Relaxed point defects in ZrPbO4 (P2/c)

Each is one defect in a periodic cell, named by the atoms that it adds and removes. Nearby atoms may have rearranged, and its site needn't be the most stable one. Unless it was free, the lattice is the bulk crystal's, which may come from another functional.

Pb in place of one O atom (O63Pb17Zr16, charge -4), loosely relaxed in r2SCAN:
96
Lattice="9.9986 -5.8835 0.0575 -9.9986 -5.8835 -0.0575 0.0329 -5.8835 -10.7184" pbc="T T T"
O 1.1 -11.603 -10.711
O -1.308 -12.287 -10.461
O -6.341 -9.583 -10.476
O -6.083 -12.345 -10.379
O 4.039 -12.191 -10.399
O -1.077 -6.454 -10.394
O -1.37 -9.504 -10.289
O -1.295 -15.342 -10.25
O 3.844 -9.278 -10.207
Pb 2.404 -13.737 -9.787
Pb -2.424 -7.767 -9.451
Zr 0.046 -16.649 -9.375
Pb -2.48 -13.626 -9.384
Zr -4.979 -10.654 -9.438
Zr -0.041 -10.704 -9.382
Zr 5.066 -10.644 -9.44
Pb 2.487 -7.79 -9.377
O 1.352 -9.534 -8.585
O -3.846 -9.193 -8.591
O 1.328 -15.445 -8.419
O -3.774 -12.209 -8.416
O 6.366 -12.235 -8.447
O 6.316 -9.341 -8.435
O 1.128 -6.473 -8.364
O -0.485 -11.849 -7.834
O -1.336 -14.232 -7.663
O 4.247 -11.209 -7.691
O -6.043 -11.117 -7.735
O -1.183 -8.136 -7.721
O -1.094 -5.303 -7.667
O 3.677 -8.003 -7.591
O -6.265 -8.164 -7.507
Pb 2.25 -12.183 -7.333
Zr -4.713 -7.044 -6.917
Pb -2.352 -10.06 -6.786
Pb -7.451 -9.887 -6.758
Pb 7.46 -9.932 -6.709
Zr -0.032 -6.88 -6.664
Zr 5.048 -6.837 -6.667
Pb 2.565 -9.534 -6.4
Zr -0.396 -13.133 -6.218
O 1.392 -14.008 -5.863
O -3.598 -8.238 -5.777
O 6.376 -8.175 -5.823
O 6.188 -11.264 -5.699
O -3.997 -11.201 -5.705
O 1.063 -5.164 -5.727
O 0.782 -11.463 -5.581
O 1.358 -7.868 -5.582
O 3.841 -12.311 -5.155
O 8.8 -9.166 -5.03
O 3.844 -6.389 -5.027
O -1.178 -6.297 -4.992
O -6.371 -9.446 -4.944
O -1.163 -9.253 -4.872
O -1.45 -12.231 -4.796
O 3.962 -9.222 -4.595
Zr -4.983 -10.672 -4.053
Zr 4.976 -10.832 -4.049
Zr -0.051 -10.658 -3.986
Pb -7.448 -7.717 -4.041
Pb -2.478 -7.742 -4.042
Zr -0.001 -4.727 -4.038
Pb 7.329 -7.849 -3.892
Pb 2.612 -7.561 -3.802
O 1.473 -9.482 -3.318
O 1.179 -3.343 -3.287
O 6.376 -9.609 -3.13
O -3.621 -9.463 -3.12
O -3.886 -6.494 -3.052
O 1.163 -12.285 -2.997
O 6.147 -6.428 -3.014
O 1.097 -6.296 -2.973
O 3.916 -5.528 -2.478
O -6.245 -8.219 -2.37
O -6.122 -5.423 -2.415
O -1.35 -8.176 -2.254
O -1.082 -5.239 -2.299
O -1.049 -11.157 -2.242
O -1.371 -2.354 -2.245
O 3.617 -8.196 -2.03
Pb 2.444 -10.043 -1.48
Zr 0.003 -1.091 -1.374
Pb -2.441 -9.857 -1.347
Zr -5.038 -7.012 -1.323
Zr -0.072 -6.9 -1.328
Zr 5.031 -6.871 -1.305
Pb 2.444 -4.182 -1.314
Pb -2.545 -4.062 -1.347
O 1.097 -8.439 -0.8
O -3.659 -8.219 -0.453
O 6.355 -8.219 -0.491
O 1.12 -11.253 -0.354
O -3.949 -5.319 -0.43
O 6.197 -5.286 -0.403
O 1.222 -2.269 -0.358

Pb in place of one O atom (O63Pb17Zr16, charge +3, atomic moments summing to 0.9 μB), loosely relaxed in r2SCAN:
96
Lattice="9.9986 -5.8835 0.0575 -9.9986 -5.8835 -0.0575 0.0329 -5.8835 -10.7184" pbc="T T T"
O 3.988 -12.084 -10.566
O -1.192 -6.825 -10.562
O -6.11 -12.338 -10.388
O -1.412 -9.652 -10.272
O 3.764 -9.397 -10.315
O -1.35 -15.549 -10.201
O -0.856 -12.68 -10.19
O -6.398 -9.425 -10.127
Zr -0.249 -5.502 -9.54
Pb -2.625 -13.599 -9.421
Zr -5.009 -10.773 -9.39
Zr 0.039 -10.734 -9.389
Zr 5.16 -10.615 -9.43
Pb -2.615 -7.962 -9.398
Pb 2.551 -7.803 -9.352
Pb 3.034 -13.262 -9.278
Pb 0.392 -14.53 -9.081
O 6.077 -12.378 -8.478
O 1.387 -9.533 -8.476
O 1.18 -12.467 -8.395
O -3.876 -12.329 -8.403
O -3.72 -9.509 -8.402
O 6.397 -9.422 -8.379
O 1.086 -6.562 -8.367
O 3.88 -11.264 -7.819
O -6.069 -11.314 -7.729
O -1.045 -11.155 -7.654
O -1.067 -5.31 -7.654
O -1.286 -13.975 -7.623
O 3.73 -8.255 -7.603
O -6.264 -8.17 -7.575
O -1.355 -8.175 -7.642
Pb -7.525 -9.982 -6.763
Pb -2.464 -9.883 -6.668
Pb 2.583 -9.907 -6.702
Zr -4.887 -6.888 -6.688
Pb 7.568 -9.876 -6.626
Zr -0.019 -6.99 -6.565
Zr 5.012 -6.943 -6.633
Zr -0.018 -12.639 -6.504
O 1.277 -14.039 -5.802
O -3.873 -11.189 -5.779
O -3.66 -8.204 -5.767
O 6.401 -8.19 -5.776
O 1.137 -11.119 -5.688
O 6.102 -11.144 -5.728
O 1.367 -8.23 -5.748
O 1.03 -5.389 -5.642
O -6.09 -6.419 -5.053
O -6.36 -9.461 -4.985
O -1.128 -12.235 -4.893
O -1.257 -9.367 -4.939
O 3.701 -9.442 -4.915
O -1.159 -6.43 -4.925
O 3.927 -6.445 -4.946
O -1.284 -3.527 -4.943
Zr -4.979 -10.654 -4.098
Pb -7.461 -7.779 -4.137
Zr 4.98 -10.73 -3.964
Pb 2.561 -7.759 -3.993
Pb 7.504 -7.77 -3.993
Pb -2.503 -7.742 -3.976
Zr 0.005 -4.799 -3.979
Zr 0.054 -10.6 -3.945
O 1.186 -12.294 -3.137
O -3.627 -9.433 -3.136
O 6.315 -9.439 -3.091
O -3.91 -6.436 -3.054
O 1.186 -6.403 -3.057
O 6.183 -6.395 -3.083
O 1.323 -9.337 -2.957
O 1.254 -3.447 -3.02
O -1.011 -11.229 -2.286
O -6.325 -8.197 -2.335
O -1.094 -5.373 -2.265
O -6.094 -5.269 -2.272
O 3.94 -5.282 -2.343
O -1.34 -2.41 -2.305
O -1.289 -8.22 -2.205
O 3.713 -8.197 -2.202
Zr 0.101 -1.213 -1.564
Zr 5.107 -6.907 -1.45
Pb -2.442 -9.914 -1.399
Zr -5.04 -6.953 -1.371
Zr 0.099 -6.916 -1.42
Pb -2.556 -4.078 -1.392
Pb 2.544 -4.02 -1.343
Pb 2.526 -9.852 -1.215
O -3.698 -8.281 -0.453
O 6.217 -8.305 -0.407
O 1.092 -5.285 -0.384
O 6.212 -5.334 -0.376
O 1.332 -2.333 -0.393
O 1.063 -11.225 -0.342
O 1.482 -8.041 -0.308
O -3.857 -5.413 -0.348

Pb in place of one O atom (O63Pb17Zr16, charge +1, atomic moments summing to 0.9 μB), loosely relaxed in r2SCAN:
96
Lattice="9.9986 -5.8835 0.0575 -9.9986 -5.8835 -0.0575 0.0329 -5.8835 -10.7184" pbc="T T T"
O -1.184 -6.702 -10.563
O -6.059 -12.415 -10.443
O -0.982 -12.389 -10.383
O 4.025 -12.243 -10.391
O -6.345 -9.549 -10.29
O -1.394 -9.543 -10.305
O 3.733 -9.436 -10.315
O -1.223 -15.411 -10.228
Zr 9.81 -11.188 -9.623
Zr -4.938 -10.8 -9.504
Pb -2.347 -13.666 -9.404
Pb 2.628 -13.493 -9.367
Zr 0.056 -10.704 -9.434
Zr 5.059 -10.675 -9.378
Pb -2.615 -7.881 -9.427
Pb 2.55 -7.761 -9.37
O -3.689 -12.373 -8.476
O -3.751 -9.465 -8.471
O 1.355 -9.431 -8.456
O 6.141 -12.317 -8.404
O 6.408 -9.413 -8.432
O 1.072 -6.454 -8.437
O 0.996 -12.261 -8.332
O -5.973 -11.527 -7.97
O 3.906 -11.178 -7.699
O -1.157 -11.034 -7.713
O -1.381 -8.11 -7.676
O -1.1 -5.242 -7.727
O 3.766 -8.291 -7.648
O -6.271 -8.194 -7.567
Pb 0.658 -15.259 -7.503
O -1.252 -14.021 -7.478
Zr 5.125 -6.998 -6.797
Zr -5.014 -6.915 -6.753
Pb 2.552 -9.851 -6.694
Pb -2.542 -9.803 -6.709
Zr -0.072 -12.418 -6.579
Pb 7.421 -9.93 -6.628
Zr -0.038 -6.953 -6.649
Pb -6.886 -10.26 -6.413
O 1.141 -13.908 -5.787
O -3.968 -11.138 -5.85
O -3.666 -8.156 -5.809
O 1.415 -8.078 -5.818
O 0.822 -5.19 -5.812
O 6.073 -11.186 -5.678
O 1.069 -10.983 -5.653
O 6.371 -8.205 -5.744
O 3.921 -6.386 -5.056
O 3.831 -12.265 -5.011
O -1.282 -9.335 -4.997
O -1.167 -6.442 -4.984
O -1.345 -3.579 -4.969
O -1.245 -12.149 -4.908
O 3.708 -9.401 -4.927
O -6.049 -9.274 -4.574
Pb -7.484 -7.743 -4.123
Zr -4.846 -10.747 -3.98
Zr 4.961 -10.727 -3.967
Pb 7.526 -7.792 -3.993
Pb -2.508 -7.728 -4.015
Pb 2.584 -7.724 -4.012
Zr -0.041 -4.825 -3.991
Zr -0.048 -10.556 -3.904
O 1.093 -12.31 -3.173
O 6.334 -9.471 -3.105
O -3.588 -9.431 -3.089
O 1.395 -9.4 -3.098
O -3.936 -6.477 -3.106
O 1.148 -6.413 -3.108
O 1.28 -3.49 -3.095
O 6.197 -6.466 -3.001
O -1.211 -8.31 -2.319
O -1.144 -5.408 -2.329
O -6.105 -5.328 -2.325
O 3.925 -5.333 -2.311
O -1.303 -2.439 -2.328
O -1.044 -11.23 -2.233
O 3.724 -8.191 -2.242
O -6.46 -8.113 -2.207
Zr 0.103 -1.223 -1.541
Zr -4.986 -7.015 -1.385
Zr 0.076 -6.974 -1.379
Pb -2.52 -4.083 -1.398
Pb 2.534 -4.017 -1.365
Pb -2.447 -9.892 -1.335
Pb 2.529 -9.895 -1.305
Zr 5.039 -6.921 -1.325
O 1.317 -8.278 -0.466
O -3.865 -5.412 -0.462
O 1.126 -11.335 -0.437
O 6.256 -8.308 -0.43
O -3.588 -8.234 -0.449
O 1.154 -5.333 -0.408
O 1.262 -2.408 -0.365
O 6.186 -5.315 -0.343

Pb in place of one O atom (O63Pb17Zr16, charge +5, atomic moments summing to 0.8 μB), loosely relaxed in r2SCAN:
96
Lattice="9.9986 -5.8835 0.0575 -9.9986 -5.8835 -0.0575 0.0329 -5.8835 -10.7184" pbc="T T T"
O 3.975 -12.116 -10.54
O -1.185 -6.819 -10.543
O -6.091 -12.331 -10.368
O -1.412 -9.644 -10.277
O 3.76 -9.414 -10.304
O -1.336 -15.571 -10.187
O -0.928 -12.668 -10.219
O -6.459 -9.416 -10.115
Zr -0.21 -5.51 -9.524
Pb -2.739 -13.523 -9.407
Zr -5.044 -10.732 -9.394
Zr 0.035 -10.699 -9.378
Zr 5.149 -10.633 -9.43
Pb -2.616 -7.964 -9.382
Pb 2.562 -7.81 -9.359
Pb 0.25 -14.367 -9.289
Pb 3.048 -13.283 -9.219
O 6.054 -12.403 -8.464
O 1.39 -9.534 -8.465
O 1.184 -12.509 -8.423
O -3.729 -9.511 -8.387
O 6.384 -9.405 -8.39
O 1.112 -6.565 -8.364
O -3.96 -12.274 -8.348
O 3.863 -11.318 -7.813
O -1.26 -14.006 -7.693
O -6.188 -11.249 -7.688
O -1.318 -8.221 -7.659
O -1.078 -5.34 -7.664
O -1.029 -11.217 -7.646
O 3.728 -8.251 -7.599
O -6.304 -8.276 -7.517
Pb -2.457 -9.917 -6.669
Pb 2.591 -9.92 -6.701
Pb 7.563 -9.899 -6.656
Zr -4.877 -6.908 -6.667
Pb -7.395 -9.977 -6.577
Zr -0.004 -7.024 -6.596
Zr 4.98 -6.96 -6.582
Zr 0.013 -12.692 -6.496
O 1.351 -14.152 -5.866
O -3.891 -11.191 -5.765
O -3.618 -8.195 -5.776
O 6.406 -8.186 -5.795
O 1.158 -11.178 -5.699
O 6.107 -11.165 -5.733
O 1.37 -8.242 -5.742
O 1.08 -5.307 -5.749
O -1.251 -9.378 -4.95
O -6.092 -6.415 -5.047
O -1.099 -6.413 -4.951
O -1.27 -3.499 -4.998
O -1.107 -12.27 -4.907
O -6.276 -9.402 -4.898
O 3.733 -9.418 -4.932
O 3.883 -6.395 -4.94
Pb -7.445 -7.743 -4.094
Zr -4.924 -10.673 -4.033
Zr 4.992 -10.729 -3.968
Zr 0.054 -10.604 -3.958
Pb 2.561 -7.769 -3.99
Pb 7.503 -7.78 -3.998
Pb -2.472 -7.725 -3.991
Zr 0.014 -4.759 -4.026
O 1.178 -12.297 -3.134
O -3.606 -9.411 -3.127
O 6.312 -9.427 -3.09
O -3.883 -6.426 -3.055
O 1.186 -6.374 -3.104
O 6.183 -6.414 -3.065
O 1.287 -3.454 -3.057
O 1.329 -9.35 -2.978
O -1.011 -11.226 -2.294
O -6.327 -8.188 -2.296
O -6.086 -5.273 -2.281
O -1.096 -5.328 -2.316
O 3.95 -5.289 -2.311
O -1.338 -2.417 -2.313
O -1.277 -8.208 -2.21
O 3.683 -8.195 -2.18
Zr 0.086 -1.213 -1.556
Zr 0.082 -6.842 -1.497
Pb -2.43 -9.906 -1.402
Zr -5.034 -6.938 -1.377
Zr 5.096 -6.925 -1.424
Pb -2.571 -4.067 -1.385
Pb 2.54 -4.023 -1.337
Pb 2.514 -9.871 -1.235
O -3.693 -8.279 -0.453
O 6.194 -8.325 -0.373
O 1.067 -5.286 -0.381
O 6.222 -5.334 -0.367
O 1.324 -2.34 -0.394
O 1.072 -11.216 -0.339
O 1.429 -8.052 -0.328
O -3.862 -5.398 -0.313

Pb in place of one O atom (O63Pb17Zr16, charge +7, atomic moments summing to 0.9 μB), loosely relaxed in r2SCAN:
96
Lattice="9.9986 -5.8835 0.0575 -9.9986 -5.8835 -0.0575 0.0329 -5.8835 -10.7184" pbc="T T T"
O -6.215 -9.578 -10.474
O -1.387 -15.403 -10.414
O -5.983 -12.305 -10.431
O -1.372 -9.481 -10.376
O 3.849 -12.359 -10.285
O -1.095 -6.459 -10.35
O -1.041 -12.393 -10.235
O 3.469 -9.486 -10.078
Pb 2.655 -13.915 -9.604
Pb -2.553 -13.736 -9.485
Zr -4.815 -10.721 -9.491
Pb 2.449 -7.498 -9.523
Zr 4.998 -10.717 -9.384
Zr -0.193 -10.65 -9.381
Pb -2.449 -7.769 -9.427
Zr -0.093 -16.543 -9.348
O 1.488 -9.513 -8.607
O 1.432 -15.313 -8.496
O -3.729 -12.26 -8.476
O 6.101 -12.327 -8.415
O 6.202 -9.458 -8.357
O -3.655 -9.315 -8.385
O 1.098 -6.391 -8.339
O -1.211 -14.537 -7.961
O -5.935 -11.07 -7.754
O -1.029 -8.533 -7.816
O 3.717 -7.885 -7.744
O -1.236 -5.52 -7.732
O -0.934 -11.532 -7.594
O 3.74 -11.111 -7.581
O -6.45 -8.008 -7.623
Pb -7.498 -10.077 -6.785
Zr -4.696 -7.064 -6.756
Pb -2.36 -9.952 -6.689
Pb 7.459 -10.036 -6.697
Pb 2.678 -9.341 -6.7
Zr -0.07 -6.974 -6.685
Zr 5.138 -6.79 -6.696
Pb 2.319 -12.366 -6.649
Zr -0.809 -13.277 -6.44
O 6.845 -7.883 -6.019
O 1.113 -13.88 -5.903
O 1.249 -10.81 -5.842
O -3.46 -8.202 -5.809
O 0.992 -5.235 -5.769
O 6.021 -11.243 -5.749
O -3.883 -11.078 -5.749
O 1.419 -7.962 -5.71
O 8.781 -9.267 -5.056
O -6.223 -6.558 -5.129
O -6.429 -9.402 -5.031
O -1.155 -9.327 -5.015
O -1.178 -6.36 -5.025
O 3.944 -6.389 -5.013
O 3.872 -9.258 -4.946
O -1.248 -12.199 -4.821
Zr -5.065 -10.669 -4.016
Zr 0.024 -10.657 -3.999
Zr 4.937 -10.745 -4.002
Pb -2.418 -7.743 -3.972
Zr -0.058 -4.821 -4.007
Pb 7.376 -7.715 -3.878
Pb 2.573 -7.626 -3.88
Pb -7.481 -7.867 -3.835
O -3.638 -9.454 -3.192
O 6.319 -9.485 -3.211
O 1.378 -9.413 -3.161
O -3.948 -6.486 -3.178
O 1.121 -12.328 -3.105
O 1.283 -3.584 -3.062
O 1.072 -6.396 -3.012
O 6.023 -6.399 -2.989
O -6.182 -5.444 -2.436
O -1.037 -11.142 -2.299
O 3.791 -5.362 -2.282
O -1.135 -5.328 -2.298
O -1.38 -2.322 -2.274
O -6.265 -8.385 -2.197
O 3.678 -8.269 -2.18
O -1.353 -8.196 -2.206
Pb -2.563 -9.951 -1.419
Pb 2.436 -10.036 -1.414
Zr -4.963 -6.969 -1.421
Pb -2.552 -4.007 -1.444
Zr -0.054 -1.024 -1.366
Zr 4.964 -6.952 -1.292
Zr -0.038 -6.93 -1.307
Pb 2.41 -4.114 -1.234
O 1.276 -8.309 -0.467
O -3.809 -5.393 -0.482
O 1.303 -2.305 -0.491
O -3.819 -8.351 -0.426
O 6.287 -8.249 -0.395
O 1.109 -11.264 -0.277
O 6.006 -5.315 -0.339
O 1.053 -5.372 -0.174

Pb in place of one O atom (O63Pb17Zr16, charge -1, atomic moments summing to 0.9 μB), loosely relaxed in r2SCAN:
96
Lattice="9.9986 -5.8835 0.0575 -9.9986 -5.8835 -0.0575 0.0329 -5.8835 -10.7184" pbc="T T T"
O -6.072 -12.3 -10.384
O -1.089 -12.337 -10.428
O -6.356 -9.475 -10.401
O -1.015 -6.492 -10.373
O -1.311 -15.348 -10.257
O 4.049 -12.281 -10.305
O 3.727 -9.401 -10.312
O -1.418 -9.561 -10.242
Pb 2.353 -13.672 -9.663
Zr 0.042 -10.686 -9.467
Pb -2.409 -7.771 -9.458
Zr 0.05 -16.624 -9.391
Pb -2.464 -13.593 -9.406
Zr 5.082 -10.676 -9.42
Zr -4.957 -10.574 -9.402
Pb 2.489 -7.711 -9.444
O 1.369 -9.444 -8.636
O 6.413 -12.198 -8.478
O 6.3 -9.323 -8.468
O -3.916 -9.066 -8.474
O 1.327 -15.4 -8.418
O -3.75 -12.16 -8.42
O 1.136 -6.448 -8.382
O -0.231 -11.847 -7.885
O 4.283 -11.246 -7.666
O -6.044 -11.117 -7.743
O -1.212 -8.118 -7.706
O 3.704 -8.011 -7.669
O -1.071 -5.252 -7.671
O -1.397 -14.15 -7.639
O -6.295 -8.191 -7.495
Pb 2.34 -12.23 -7.126
Zr -4.634 -7.139 -6.992
Pb -2.317 -10.065 -6.769
Pb -7.464 -9.91 -6.748
Pb 7.433 -9.916 -6.725
Zr -0.05 -6.857 -6.69
Zr 5.05 -6.812 -6.669
Pb 2.544 -9.507 -6.586
Zr -0.39 -13.102 -6.223
O 1.357 -14.042 -5.777
O -3.592 -8.279 -5.753
O 6.311 -8.198 -5.806
O -3.793 -5.432 -5.785
O -4.019 -11.183 -5.69
O 1.343 -7.955 -5.671
O 1.072 -5.189 -5.724
O 0.786 -11.431 -5.547
O -6.164 -6.494 -5.214
O 8.794 -9.166 -5.018
O 3.842 -6.419 -4.983
O -1.155 -6.313 -4.982
O -6.397 -9.467 -4.905
O -1.181 -9.273 -4.86
O -1.482 -12.228 -4.807
O 3.826 -9.324 -4.727
Zr 4.963 -10.848 -4.111
Zr -0.03 -4.746 -4.056
Zr -5 -10.687 -4.033
Zr -0.068 -10.655 -3.954
Pb -7.442 -7.756 -4
Pb -2.478 -7.753 -4.038
Pb 7.285 -7.833 -3.901
Pb 2.556 -7.656 -3.875
O 1.415 -9.477 -3.217
O 6.318 -9.593 -3.147
O -3.649 -9.468 -3.1
O -3.909 -6.501 -3.08
O 1.074 -6.359 -3.064
O 1.309 -3.531 -3.083
O 1.129 -12.364 -3.023
O 6.015 -6.45 -3
O -6.122 -5.405 -2.43
O -6.289 -8.234 -2.264
O 3.822 -5.359 -2.283
O -1.123 -5.27 -2.335
O -1.384 -2.358 -2.263
O -1.082 -11.198 -2.228
O -1.344 -8.194 -2.25
O 3.63 -8.186 -2.104
Pb 2.486 -10.009 -1.421
Zr -0.035 -6.921 -1.408
Pb -2.546 -4.048 -1.383
Zr -0.018 -1.084 -1.384
Pb -2.474 -9.865 -1.337
Zr -4.997 -6.937 -1.337
Zr 4.991 -6.918 -1.251
Pb 2.505 -4.034 -1.326
O 1.157 -8.388 -0.697
O 6.346 -8.237 -0.465
O 1.278 -2.397 -0.473
O 1.152 -11.289 -0.366
O -3.661 -8.179 -0.443
O -3.93 -5.292 -0.399
O 6.177 -5.313 -0.391
O 1.176 -5.416 -0.313

Pb in place of one O atom (O63Pb17Zr16, charge -3, atomic moments summing to 0.9 μB), loosely relaxed in r2SCAN:
96
Lattice="9.9986 -5.8835 0.0575 -9.9986 -5.8835 -0.0575 0.0329 -5.8835 -10.7184" pbc="T T T"
O -6.075 -12.328 -10.373
O -1.183 -12.335 -10.443
O -6.351 -9.538 -10.448
O -1.04 -6.483 -10.387
O 4.059 -12.236 -10.349
O -1.402 -9.545 -10.255
O 3.791 -9.335 -10.26
O -1.308 -15.356 -10.246
Pb 2.357 -13.706 -9.756
Pb -2.413 -7.769 -9.451
Zr 0.049 -16.643 -9.382
Pb -2.47 -13.609 -9.389
Zr 0.002 -10.703 -9.423
Zr 5.078 -10.664 -9.428
Zr -4.973 -10.609 -9.418
Pb 2.487 -7.765 -9.404
O 1.352 -9.5 -8.611
O 6.402 -12.211 -8.459
O -3.889 -9.116 -8.528
O 1.321 -15.433 -8.417
O -3.758 -12.177 -8.416
O 6.304 -9.327 -8.448
O 1.132 -6.468 -8.372
O -0.405 -11.845 -7.858
O 4.273 -11.241 -7.684
O -6.042 -11.112 -7.736
O -1.199 -8.123 -7.707
O -1.081 -5.28 -7.669
O -1.365 -14.203 -7.647
O 3.696 -7.996 -7.632
O -6.281 -8.191 -7.512
Pb 2.285 -12.214 -7.247
Zr -4.681 -7.099 -6.968
Pb -2.331 -10.062 -6.783
Pb -7.46 -9.891 -6.754
Pb 7.444 -9.931 -6.717
Zr -0.037 -6.868 -6.672
Zr 5.049 -6.823 -6.669
Pb 2.563 -9.519 -6.46
Zr -0.396 -13.118 -6.217
O 1.36 -14.041 -5.8
O -3.604 -8.257 -5.762
O 6.345 -8.187 -5.82
O -3.8 -5.412 -5.77
O -3.999 -11.191 -5.7
O 1.064 -5.168 -5.726
O 0.768 -11.452 -5.566
O 1.35 -7.884 -5.609
O 3.834 -12.339 -5.165
O 8.792 -9.163 -5.017
O 3.849 -6.396 -5.001
O -1.167 -6.3 -4.986
O -6.383 -9.455 -4.927
O -1.173 -9.259 -4.871
O -1.473 -12.23 -4.8
O 3.931 -9.251 -4.613
Zr 4.971 -10.842 -4.079
Zr -4.985 -10.67 -4.052
Zr -0.014 -4.727 -4.051
Zr -0.064 -10.655 -3.973
Pb -7.446 -7.731 -4.026
Pb -2.483 -7.741 -4.047
Pb 7.3 -7.844 -3.897
Pb 2.593 -7.604 -3.833
O 1.456 -9.489 -3.291
O 1.24 -3.421 -3.172
O 6.35 -9.605 -3.131
O -3.631 -9.465 -3.111
O -3.896 -6.495 -3.057
O 1.146 -12.317 -3.011
O 6.073 -6.443 -3.014
O 1.097 -6.312 -3.019
O -6.12 -5.416 -2.419
O 3.894 -5.435 -2.38
O -6.262 -8.219 -2.326
O -1.351 -8.185 -2.265
O -1.11 -5.257 -2.329
O -1.379 -2.354 -2.251
O -1.065 -11.176 -2.234
O 3.606 -8.172 -2.044
Pb 2.46 -10.032 -1.46
Zr -0.053 -6.909 -1.383
Pb -2.543 -4.056 -1.365
Zr 0.001 -1.093 -1.385
Pb -2.455 -9.857 -1.341
Zr -5.02 -6.974 -1.321
Zr 5.018 -6.895 -1.272
Pb 2.486 -4.105 -1.327
O 1.095 -8.437 -0.787
O 6.356 -8.229 -0.475
O 1.14 -11.28 -0.36
O -3.658 -8.198 -0.446
O -3.931 -5.306 -0.405
O 6.198 -5.3 -0.394
O 1.25 -2.342 -0.414
O 1.115 -5.558 -0.177

Pb in place of one Zr atom (O64Pb17Zr15, charge -2), loosely relaxed in r2SCAN:
96
Lattice="9.9986 -5.8835 0.0575 -9.9986 -5.8835 -0.0575 0.0329 -5.8835 -10.7184" pbc="T T T"
O -1.313 -15.199 -10.39
O -6.071 -12.343 -10.367
O -1.058 -12.286 -10.375
O -1.124 -6.49 -10.409
O 3.924 -12.331 -10.333
O -6.285 -9.455 -10.346
O -1.307 -9.457 -10.296
O 3.687 -9.462 -10.243
Pb 0.027 -16.552 -9.381
Pb -2.49 -13.62 -9.409
Pb 2.542 -13.629 -9.352
Zr -4.991 -10.719 -9.403
Zr 0.029 -10.719 -9.382
Zr 5.048 -10.717 -9.358
Pb -2.468 -7.761 -9.394
Pb 2.526 -7.762 -9.367
O -3.629 -9.463 -8.52
O 1.368 -9.46 -8.467
O 1.371 -15.206 -8.37
O -3.877 -12.326 -8.426
O 1.124 -12.293 -8.39
O 6.126 -12.344 -8.394
O 6.34 -9.461 -8.41
O 1.179 -6.493 -8.352
O -6.04 -11.211 -7.696
O -1.092 -11.204 -7.677
O -1.317 -14.086 -7.576
O 3.916 -11.194 -7.647
O -6.235 -8.205 -7.635
O -1.291 -8.221 -7.628
O 3.701 -8.208 -7.579
O -1.144 -5.362 -7.598
Zr 0.046 -12.835 -6.718
Pb -7.463 -9.905 -6.708
Pb -2.482 -9.904 -6.731
Pb 2.523 -9.896 -6.69
Zr -4.976 -6.91 -6.729
Zr 0.011 -6.939 -6.677
Zr 5.024 -6.936 -6.68
Pb 7.528 -9.882 -6.636
O -3.64 -8.197 -5.857
O -3.876 -11.201 -5.757
O 1.35 -8.21 -5.79
O 1.335 -14.07 -5.721
O 1.13 -11.195 -5.738
O 6.12 -11.183 -5.685
O 6.339 -8.195 -5.731
O 1.103 -5.343 -5.681
O -1.093 -12.339 -5.013
O -1.303 -9.449 -4.973
O -1.092 -6.458 -4.98
O 3.893 -6.458 -4.971
O -6.08 -6.448 -5.02
O -6.29 -9.435 -4.909
O 3.687 -9.446 -4.913
O -1.316 -3.567 -4.886
Pb -2.503 -7.753 -4.057
Zr -4.986 -10.749 -4.05
Zr 0.004 -10.723 -4.038
Zr 5.011 -10.715 -3.993
Pb -7.472 -7.752 -4.043
Pb 2.494 -7.753 -4.01
Pb 7.528 -7.755 -3.973
Zr 0.015 -4.841 -4.004
O -3.676 -9.444 -3.187
O 1.338 -9.449 -3.156
O 1.117 -12.339 -3.061
O 6.338 -9.452 -3.071
O -3.903 -6.452 -3.081
O 1.329 -3.566 -3.075
O 1.119 -6.453 -3.027
O 6.122 -6.465 -3.016
O -1.088 -11.226 -2.361
O -6.093 -5.299 -2.353
O -1.312 -8.191 -2.316
O -1.108 -5.314 -2.304
O 3.904 -5.317 -2.284
O -6.339 -8.197 -2.243
O 3.681 -8.192 -2.25
O -1.329 -2.326 -2.249
Pb -2.51 -9.903 -1.386
Zr -4.999 -6.912 -1.37
Zr 0.012 -1.056 -1.364
Pb 2.493 -9.886 -1.348
Zr -0.022 -6.95 -1.323
Zr 5 -6.936 -1.3
Pb -2.498 -4.014 -1.35
Pb 2.505 -4.022 -1.313
O -3.749 -8.222 -0.473
O 1.343 -8.199 -0.457
O 1.163 -11.244 -0.444
O 6.317 -8.214 -0.403
O -3.886 -5.318 -0.391
O 1.119 -5.318 -0.368
O 1.314 -2.337 -0.414
O 6.073 -5.331 -0.342
